Relaxed structures: I41/amd ZrSiO4(100) on F-43m BAs(111)A

2 cells of ZrSiO4(100) on 8 of BAs(111)A, with [010] along [10-1]; the film is strained by +2.4% and −2.2% in the plane and +0.5% along its normal. The learned potential PET-MAD placed the film on the substrate, for up to three pairs of terminations. DFT then relaxed up to 6 Å on each side of the interface, with the rest of the substrate held and the rest of the film rigid, and the same atoms of each slab alone.

The interface (64 As, 64 B, 96 O, 24 Si and 24 Zr atoms), relaxed in r2SCAN+rVV10:
272
Lattice="6.7606 0 0 0 11.7097 0 0 0 56" pbc="T T F"
B 6.76 1.955 7.449
B 3.38 7.81 7.449
As 3.384 3.907 7.918
As 0.004 9.762 7.918
As 1.657 1.001 8.204
As 5.11 0.999 8.199
As 0.003 3.866 8.206
As 1.73 6.854 8.199
As 5.038 6.856 8.204
As 3.383 9.721 8.206
B 3.383 2.045 8.8
B 1.773 4.835 8.8
B 4.994 4.835 8.801
B 0.003 7.9 8.8
B 1.613 10.69 8.801
B 5.154 10.69 8.8
B 0.006 1.957 9.203
B 3.386 7.812 9.203
As 3.384 1.963 10.932
As 1.699 4.877 10.932
As 5.066 4.878 10.933
As 0.004 7.818 10.932
As 1.685 10.733 10.933
As 5.079 10.732 10.932
As 0.002 1.953 11.141
As 3.382 7.808 11.141
B 3.382 0.001 11.633
B 0.002 5.855 11.633
B 1.716 2.942 11.679
B 5.048 2.944 11.68
B 3.382 5.826 11.68
B 1.667 8.799 11.68
B 5.096 8.797 11.679
B 0.002 11.681 11.68
As 0 0 13.737
As 3.38 0 13.737
As 1.69 2.927 13.737
As 5.07 2.927 13.737
As 0 5.855 13.737
As 3.38 5.855 13.737
As 1.69 8.782 13.737
As 5.07 8.782 13.737
B 1.69 0.976 14.427
B 5.07 0.976 14.427
B 0 3.903 14.427
B 3.38 3.903 14.427
B 1.69 6.831 14.427
B 5.07 6.831 14.427
B 0 9.758 14.427
B 3.38 9.758 14.427
As 1.69 0.976 16.497
As 5.07 0.976 16.497
As 0 3.903 16.497
As 3.38 3.903 16.497
As 1.69 6.831 16.497
As 5.07 6.831 16.497
As 0 9.758 16.497
As 3.38 9.758 16.497
B 0 1.952 17.187
B 3.38 1.952 17.187
B 1.69 4.879 17.187
B 5.07 4.879 17.187
B 0 7.807 17.187
B 3.38 7.807 17.187
B 1.69 10.734 17.187
B 5.07 10.734 17.187
As 0 1.952 19.257
As 3.38 1.952 19.257
As 1.69 4.879 19.257
As 5.07 4.879 19.257
As 0 7.807 19.257
As 3.38 7.807 19.257
As 1.69 10.734 19.257
As 5.07 10.734 19.257
B 0 0 19.947
B 3.38 0 19.947
B 1.69 2.927 19.947
B 5.07 2.927 19.947
B 0 5.855 19.947
B 3.38 5.855 19.947
B 1.69 8.782 19.947
B 5.07 8.782 19.947
As 0 0 22.017
As 3.38 0 22.017
As 1.69 2.927 22.017
As 5.07 2.927 22.017
As 0 5.855 22.017
As 3.38 5.855 22.017
As 1.69 8.782 22.017
As 5.07 8.782 22.017
B 1.69 0.976 22.707
B 5.07 0.976 22.707
B 0 3.903 22.707
B 3.38 3.903 22.707
B 1.69 6.831 22.707
B 5.07 6.831 22.707
B 0 9.758 22.707
B 3.38 9.758 22.707
As 1.696 0.974 24.748
As 1.686 6.829 24.748
As 5.077 0.963 24.782
As 0.007 3.906 24.775
As 3.39 3.898 24.788
As 5.067 6.821 24.785
As 0 9.754 24.792
As 3.379 9.76 24.776
B 3.377 1.937 25.447
B 0.02 1.951 25.448
B 1.698 4.895 25.467
B 5.079 4.866 25.518
B 0.007 7.791 25.453
B 3.361 7.805 25.452
B 5.07 10.716 25.515
B 1.693 10.754 25.477
As 0.078 1.91 27.473
As 3.39 1.897 27.498
As 1.718 4.942 27.527
As 6.76 7.746 27.507
As 3.3 7.765 27.479
As 1.691 10.805 27.545
As 5.14 4.817 27.607
As 5.028 10.667 27.602
B 5.102 2.8 28.19
B 1.727 2.971 28.177
B 5.039 8.645 28.194
B 1.65 8.832 28.186
B 3.426 0.023 28.393
B 0.008 5.859 28.392
O 5.054 2.525 29.645
O 1.678 3.124 29.648
O 5.058 8.37 29.652
O 1.658 8.982 29.658
O 0.402 0.999 30.719
O 2.91 6.857 30.727
Zr 4.93 0.575 30.772
O 3.792 4.62 30.787
Zr 1.586 5.055 30.816
Zr 5.143 6.43 30.796
O 6.286 10.47 30.8
Zr 1.72 10.905 30.839
Si 1.601 2.064 30.9
Si 4.999 3.561 30.914
Si 1.711 7.92 30.909
Si 5.076 9.413 30.916
O 6.251 4.562 31.039
O 3.819 10.408 31.025
O 2.841 1.064 31.114
O 0.465 6.931 31.129
O 4.976 2.432 32.049
O 1.558 3.18 32.051
O 5.081 8.287 32.055
O 1.752 9.038 32.059
O 5.03 0.193 32.924
O 1.691 5.405 32.934
O 5.027 6.05 32.927
O 1.611 11.261 32.936
O 0.408 1.664 34.149
O 3.796 3.935 34.144
O 6.266 3.934 34.149
Si 5.033 4.982 34.146
O 6.267 9.789 34.141
Si 5.031 10.839 34.143
Si 1.642 0.619 34.155
O 2.877 1.664 34.155
Zr 5.026 2.051 34.151
Zr 1.649 3.543 34.155
Si 1.659 6.471 34.153
O 0.426 7.52 34.154
O 2.894 7.516 34.154
Zr 5.037 7.908 34.156
Zr 1.654 9.396 34.162
O 3.797 9.79 34.155
O 5.039 0.189 35.374
O 1.648 5.405 35.375
O 5.039 6.043 35.374
O 1.648 11.259 35.375
O 5.032 2.476 36.247
O 1.652 3.117 36.247
O 5.032 8.331 36.247
O 1.652 8.972 36.247
Zr 5.031 0.602 37.471
O 0.413 1.008 37.474
O 2.888 1.012 37.468
Si 1.651 2.055 37.47
Si 5.035 3.538 37.471
O 3.799 4.582 37.469
O 6.273 4.583 37.472
Zr 1.653 4.989 37.471
Zr 5.031 6.456 37.471
O 0.413 6.863 37.474
O 2.888 6.867 37.468
Si 1.651 7.909 37.47
Si 5.035 9.393 37.471
O 3.799 10.437 37.469
O 6.273 10.438 37.472
Zr 1.653 10.844 37.471
O 5.029 2.477 38.695
O 1.658 3.116 38.694
O 5.029 8.332 38.695
O 1.658 8.971 38.694
O 5.032 0.189 39.567
O 1.652 5.403 39.567
O 5.032 6.044 39.567
O 1.652 11.258 39.567
Si 1.655 0.611 40.79
O 0.418 1.655 40.789
O 2.892 1.656 40.792
Zr 5.034 2.062 40.791
Zr 1.651 3.529 40.791
O 3.794 3.936 40.794
O 6.268 3.94 40.788
Si 5.031 4.982 40.79
Si 1.655 6.465 40.79
O 0.418 7.509 40.789
O 2.892 7.511 40.792
Zr 5.034 7.917 40.791
Zr 1.651 9.384 40.791
O 3.794 9.79 40.794
O 6.268 9.794 40.788
Si 5.031 10.837 40.79
O 5.039 0.189 42.013
O 1.648 5.405 42.015
O 5.039 6.043 42.013
O 1.648 11.259 42.015
O 5.032 2.476 42.887
O 1.652 3.117 42.887
O 5.032 8.331 42.887
O 1.652 8.972 42.887
Zr 5.032 0.585 44.113
O 0.412 1.019 44.108
O 2.892 1.019 44.104
Si 1.653 2.059 44.107
Si 5.032 3.533 44.108
O 3.793 4.574 44.105
O 6.272 4.574 44.106
Zr 1.652 5.007 44.114
Zr 5.032 6.439 44.113
O 0.412 6.874 44.108
O 2.892 6.874 44.104
Si 1.653 7.914 44.107
Si 5.032 9.388 44.108
O 3.793 10.429 44.105
O 6.272 10.429 44.106
Zr 1.652 10.861 44.114
O 5.032 2.458 45.328
O 1.652 3.135 45.327
O 5.032 8.312 45.328
O 1.652 8.99 45.327
O 5.03 0.131 46.191
O 1.654 5.461 46.192
O 5.03 5.985 46.191
O 1.654 11.316 46.192
Zr 5.032 2.008 47.378
Zr 1.652 3.578 47.378
Zr 5.032 7.863 47.378
Zr 1.652 9.433 47.378
Si 1.652 0.568 47.543
Si 5.033 5.021 47.541
Si 1.652 6.423 47.543
Si 5.033 10.875 47.541
O 0.445 1.681 47.556
O 2.859 1.682 47.556
O 3.825 3.909 47.555
O 6.24 3.909 47.552
O 0.445 7.536 47.556
O 2.859 7.537 47.556
O 3.825 9.764 47.555
O 6.24 9.764 47.552
O 5.033 0.368 48.61
O 1.652 5.22 48.61
O 5.033 6.223 48.61
O 1.652 11.075 48.61

The strained slab of I41/amd ZrSiO4(100) alone (96 O, 24 Si and 24 Zr atoms), relaxed in r2SCAN+rVV10:
144
Lattice="6.7606 0 0 0 11.7097 0 0 0 32" pbc="T T F"
O 5.074 2.106 6.525
O 1.692 3.115 6.525
O 5.074 7.961 6.524
O 1.692 8.97 6.525
O 0.488 0.795 7.579
O 2.898 0.794 7.579
Si 1.693 1.909 7.592
Si 5.073 3.313 7.591
O 3.868 4.427 7.578
O 6.278 4.426 7.579
O 0.488 6.65 7.579
O 2.898 6.649 7.579
Si 1.693 7.764 7.592
Si 5.073 9.167 7.591
O 3.868 10.282 7.578
O 6.278 10.281 7.579
Zr 5.073 0.463 7.75
Zr 5.073 6.318 7.75
Zr 1.693 4.758 7.75
Zr 1.693 10.613 7.75
O 5.072 2.349 8.937
O 1.693 2.873 8.938
O 5.072 8.204 8.937
O 1.693 8.728 8.938
O 5.072 0.025 9.804
O 1.694 5.197 9.804
O 5.072 5.88 9.804
O 1.693 11.052 9.804
Si 1.692 0.421 11.023
O 0.453 1.462 11.021
O 2.933 1.461 11.024
Zr 5.073 1.893 11.018
Zr 1.693 3.329 11.018
O 3.833 3.762 11.024
O 6.313 3.76 11.021
Si 5.074 4.801 11.023
Si 1.692 6.276 11.023
O 0.453 7.317 11.021
O 2.933 7.316 11.024
Zr 5.073 7.748 11.018
Zr 1.693 9.184 11.018
O 3.833 9.617 11.024
O 6.313 9.615 11.021
Si 5.074 10.656 11.023
O 5.079 0.004 12.243
O 1.688 5.22 12.245
O 5.079 5.858 12.243
O 1.688 11.074 12.245
O 5.072 2.291 13.117
O 1.692 2.932 13.117
O 5.072 8.145 13.117
O 1.692 8.786 13.117
Zr 5.071 0.416 14.341
O 0.453 0.823 14.344
O 2.928 0.827 14.337
Si 1.691 1.869 14.34
Si 5.075 3.353 14.34
O 3.838 4.397 14.339
O 6.312 4.398 14.342
Zr 1.693 4.804 14.341
Zr 5.071 6.271 14.341
O 0.453 6.678 14.344
O 2.928 6.682 14.337
Si 1.691 7.724 14.34
Si 5.075 9.208 14.34
O 3.838 10.252 14.339
O 6.312 10.253 14.342
Zr 1.693 10.659 14.341
O 5.068 2.292 15.564
O 1.698 2.931 15.563
O 5.068 8.147 15.564
O 1.698 8.786 15.563
O 5.072 0.004 16.437
O 1.692 5.218 16.437
O 5.072 5.859 16.437
O 1.692 11.073 16.437
Si 1.695 0.425 17.66
O 0.458 1.469 17.659
O 2.932 1.471 17.662
Zr 5.073 1.877 17.661
Zr 1.691 3.344 17.661
O 3.834 3.75 17.663
O 6.308 3.755 17.657
Si 5.071 4.797 17.66
Si 1.695 6.28 17.66
O 0.458 7.324 17.659
O 2.932 7.326 17.662
Zr 5.073 7.732 17.661
Zr 1.691 9.199 17.661
O 3.834 9.605 17.663
O 6.308 9.609 17.657
Si 5.071 10.652 17.66
O 5.079 0.004 18.883
O 1.688 5.22 18.884
O 5.079 5.858 18.883
O 1.688 11.074 18.884
O 5.072 2.291 19.757
O 1.692 2.932 19.757
O 5.072 8.145 19.757
O 1.692 8.786 19.757
Zr 5.072 0.4 20.982
O 0.452 0.834 20.977
O 2.932 0.834 20.974
Si 1.693 1.874 20.977
Si 5.072 3.348 20.978
O 3.833 4.389 20.974
O 6.312 4.389 20.975
Zr 1.692 4.821 20.983
Zr 5.072 6.254 20.982
O 0.452 6.689 20.977
O 2.932 6.688 20.974
Si 1.693 7.728 20.977
Si 5.072 9.203 20.978
O 3.833 10.244 20.974
O 6.312 10.243 20.975
Zr 1.692 10.676 20.983
O 5.072 2.272 22.198
O 1.691 2.95 22.197
O 5.072 8.127 22.198
O 1.691 8.804 22.197
O 1.694 5.276 23.061
O 5.07 5.8 23.061
O 1.694 11.13 23.061
O 5.07 11.655 23.061
Zr 5.072 1.823 24.247
Zr 1.692 3.393 24.248
Zr 5.072 7.678 24.247
Zr 1.692 9.248 24.248
Si 1.692 0.383 24.412
O 0.485 1.496 24.425
O 2.899 1.497 24.426
O 3.865 3.724 24.425
O 6.28 3.724 24.421
Si 5.073 4.835 24.411
Si 1.692 6.238 24.412
O 0.485 7.351 24.425
O 2.899 7.351 24.426
O 3.865 9.579 24.425
O 6.28 9.579 24.421
Si 5.073 10.69 24.411
O 5.073 0.183 25.48
O 1.692 5.035 25.48
O 5.073 6.038 25.48
O 1.692 10.89 25.48

The interface (64 As, 64 B, 96 O, 24 Si and 24 Zr atoms), relaxed in r2SCAN+rVV10:
272
Lattice="6.7606 0 0 0 11.7097 0 0 0 56" pbc="T T F"
As 1.729 0.989 6.849
As 5.045 1.001 6.849
As 3.383 3.866 6.849
As 5.11 6.844 6.849
As 1.665 6.856 6.849
As 0.003 9.721 6.849
B 3.382 1.95 7.839
B 0.002 7.805 7.839
B 0.006 1.071 8.02
B 2.452 5.317 8.02
B 4.311 5.318 8.023
B 3.386 6.926 8.02
B 0.931 11.172 8.023
B 5.833 11.172 8.02
As 0.001 1.909 9.909
As 3.379 1.951 9.882
As 1.728 4.901 9.909
As 5.034 4.903 9.909
As 3.381 7.764 9.909
As 6.76 7.806 9.882
As 1.654 10.758 9.909
As 5.109 10.756 9.909
B 3.38 0.003 10.566
B 1.695 2.923 10.568
B 5.065 2.924 10.567
B 0 5.858 10.566
B 1.685 8.778 10.567
B 5.075 8.778 10.568
B 0 0 10.721
B 3.381 5.855 10.721
As 0 0 12.682
As 3.38 0 12.682
As 1.69 2.927 12.682
As 5.07 2.927 12.682
As 0 5.855 12.682
As 3.38 5.855 12.682
As 1.69 8.782 12.682
As 5.07 8.782 12.682
B 1.69 0.976 13.372
B 5.07 0.976 13.372
B 0 3.903 13.372
B 3.38 3.903 13.372
B 1.69 6.831 13.372
B 5.07 6.831 13.372
B 0 9.758 13.372
B 3.38 9.758 13.372
As 1.69 0.976 15.442
As 5.07 0.976 15.442
As 0 3.903 15.442
As 3.38 3.903 15.442
As 1.69 6.831 15.442
As 5.07 6.831 15.442
As 0 9.758 15.442
As 3.38 9.758 15.442
B 0 1.952 16.132
B 3.38 1.952 16.132
B 1.69 4.879 16.132
B 5.07 4.879 16.132
B 0 7.807 16.132
B 3.38 7.807 16.132
B 1.69 10.734 16.132
B 5.07 10.734 16.132
As 0 1.952 18.202
As 3.38 1.952 18.202
As 1.69 4.879 18.202
As 5.07 4.879 18.202
As 0 7.807 18.202
As 3.38 7.807 18.202
As 1.69 10.734 18.202
As 5.07 10.734 18.202
B 0 0 18.892
B 3.38 0 18.892
B 1.69 2.927 18.892
B 5.07 2.927 18.892
B 0 5.855 18.892
B 3.38 5.855 18.892
B 1.69 8.782 18.892
B 5.07 8.782 18.892
As 0 0 20.962
As 3.38 0 20.962
As 1.69 2.927 20.962
As 5.07 2.927 20.962
As 0 5.855 20.962
As 3.38 5.855 20.962
As 1.69 8.782 20.962
As 5.07 8.782 20.962
B 1.69 0.976 21.652
B 5.07 0.976 21.652
B 0 3.903 21.652
B 3.38 3.903 21.652
B 1.69 6.831 21.652
B 5.07 6.831 21.652
B 0 9.758 21.652
B 3.38 9.758 21.652
As 5.07 1.003 23.71
As 3.408 3.882 23.709
As 6.732 3.882 23.709
As 1.69 6.863 23.71
As 0.028 9.735 23.712
As 3.352 9.735 23.712
As 1.69 0.973 23.783
As 5.07 6.828 23.786
B 1.69 4.881 24.136
B 5.07 10.727 24.141
B 0.002 1.944 24.489
B 3.377 1.944 24.489
B 5.07 4.878 24.482
B 3.384 7.799 24.497
B 6.756 7.799 24.497
B 1.69 10.734 24.485
As 1.69 4.873 26.07
As 5.07 10.718 26.078
As 0.022 1.929 26.69
As 3.357 1.929 26.69
As 5.07 4.891 26.683
As 3.403 7.782 26.709
As 6.737 7.782 26.709
As 1.69 10.747 26.685
B 5.07 2.911 26.888
B 1.69 8.767 26.914
B 1.69 3.157 27.184
B 0.207 5.722 27.206
B 3.172 5.722 27.206
B 5.07 9.013 27.221
B 3.589 11.585 27.199
B 6.551 11.585 27.199
As 1.689 4.808 28.639
As 5.07 10.748 28.649
O 5.065 1.472 30.162
O 1.684 2.34 30.186
O 5.065 7.272 30.214
O 1.684 8.242 30.203
O 0.476 0.07 31.27
O 2.892 0.07 31.268
Si 1.684 1.182 31.292
Si 5.065 2.626 31.275
O 3.857 3.74 31.251
O 6.272 3.74 31.252
Si 1.685 7.065 31.323
Si 5.065 8.453 31.323
O 3.844 9.54 31.346
O 6.286 9.54 31.348
Zr 1.684 4.059 31.419
O 0.464 5.98 31.358
O 2.905 5.98 31.358
Zr 5.065 11.46 31.416
Zr 5.065 5.617 31.467
Zr 1.684 9.905 31.472
O 5.064 1.648 32.604
O 1.685 2.161 32.62
O 5.064 7.474 32.647
O 1.685 8.053 32.641
O 1.685 4.489 33.5
O 5.064 5.162 33.504
O 1.685 10.356 33.507
O 5.064 11.029 33.497
O 0.444 0.759 34.716
O 2.925 0.757 34.719
Zr 5.065 1.182 34.706
Zr 1.684 2.627 34.709
O 3.825 3.05 34.717
O 6.304 3.048 34.715
Si 5.065 4.088 34.724
Si 1.684 5.568 34.716
O 0.446 6.612 34.717
O 2.923 6.61 34.72
Zr 5.065 7.038 34.722
Zr 1.684 8.48 34.723
O 3.825 8.909 34.721
O 6.304 8.907 34.718
Si 5.065 9.95 34.715
Si 1.684 11.43 34.726
O 1.68 4.512 35.941
O 5.07 5.151 35.94
O 1.68 10.367 35.941
O 5.07 11.006 35.94
O 5.063 1.583 36.813
O 1.683 2.224 36.813
O 5.063 7.438 36.813
O 1.683 8.079 36.813
O 0.445 0.116 38.04
O 2.919 0.12 38.034
Si 1.682 1.162 38.036
Si 5.066 2.646 38.037
O 3.83 3.69 38.035
O 6.304 3.691 38.038
Zr 1.684 4.097 38.037
Zr 5.062 5.564 38.037
O 0.445 5.971 38.04
O 2.919 5.975 38.034
Si 1.682 7.017 38.036
Si 5.066 8.5 38.037
O 3.83 9.544 38.035
O 6.304 9.546 38.038
Zr 1.684 9.952 38.037
Zr 5.062 11.419 38.037
O 5.06 1.585 39.261
O 1.69 2.224 39.26
O 5.06 7.44 39.261
O 1.69 8.079 39.26
O 1.683 4.511 40.133
O 5.064 5.152 40.133
O 1.683 10.366 40.133
O 5.064 11.007 40.133
O 0.449 0.762 41.355
O 2.924 0.763 41.358
Zr 5.065 1.169 41.357
Zr 1.682 2.637 41.357
O 3.825 3.043 41.36
O 6.299 3.047 41.354
Si 5.062 4.09 41.356
Si 1.686 5.573 41.356
O 0.449 6.617 41.355
O 2.924 6.618 41.358
Zr 5.065 7.024 41.357
Zr 1.682 8.491 41.357
O 3.825 8.898 41.36
O 6.299 8.902 41.354
Si 5.062 9.944 41.356
Si 1.686 11.428 41.356
O 1.68 4.512 42.581
O 5.07 5.151 42.58
O 1.68 10.367 42.581
O 5.07 11.006 42.58
O 5.063 1.583 43.453
O 1.683 2.224 43.453
O 5.063 7.438 43.453
O 1.683 8.079 43.453
O 0.443 0.127 44.674
O 2.924 0.126 44.67
Si 1.684 1.166 44.673
Si 5.064 2.641 44.674
O 3.824 3.682 44.671
O 6.304 3.681 44.672
Zr 1.683 4.114 44.68
Zr 5.064 5.547 44.679
O 0.443 5.981 44.674
O 2.924 5.981 44.67
Si 1.684 7.021 44.673
Si 5.064 8.495 44.674
O 3.824 9.536 44.671
O 6.304 9.536 44.672
Zr 1.683 9.969 44.68
Zr 5.064 11.402 44.679
O 5.063 1.565 45.894
O 1.683 2.242 45.893
O 5.063 7.42 45.894
O 1.683 8.097 45.893
O 1.685 4.568 46.758
O 5.061 5.093 46.757
O 1.685 10.423 46.758
O 5.061 10.948 46.757
Zr 5.063 1.116 47.944
Zr 1.683 2.686 47.944
Zr 5.063 6.971 47.944
Zr 1.683 8.54 47.944
O 0.476 0.789 48.122
O 2.891 0.789 48.122
O 3.856 3.016 48.121
O 6.271 3.016 48.118
Si 5.064 4.128 48.107
Si 1.683 5.531 48.109
O 0.476 6.644 48.122
O 2.891 6.644 48.122
O 3.856 8.871 48.121
O 6.271 8.871 48.118
Si 5.064 9.983 48.107
Si 1.683 11.386 48.109
O 1.683 4.328 49.176
O 5.064 5.33 49.176
O 1.683 10.182 49.176
O 5.064 11.185 49.176
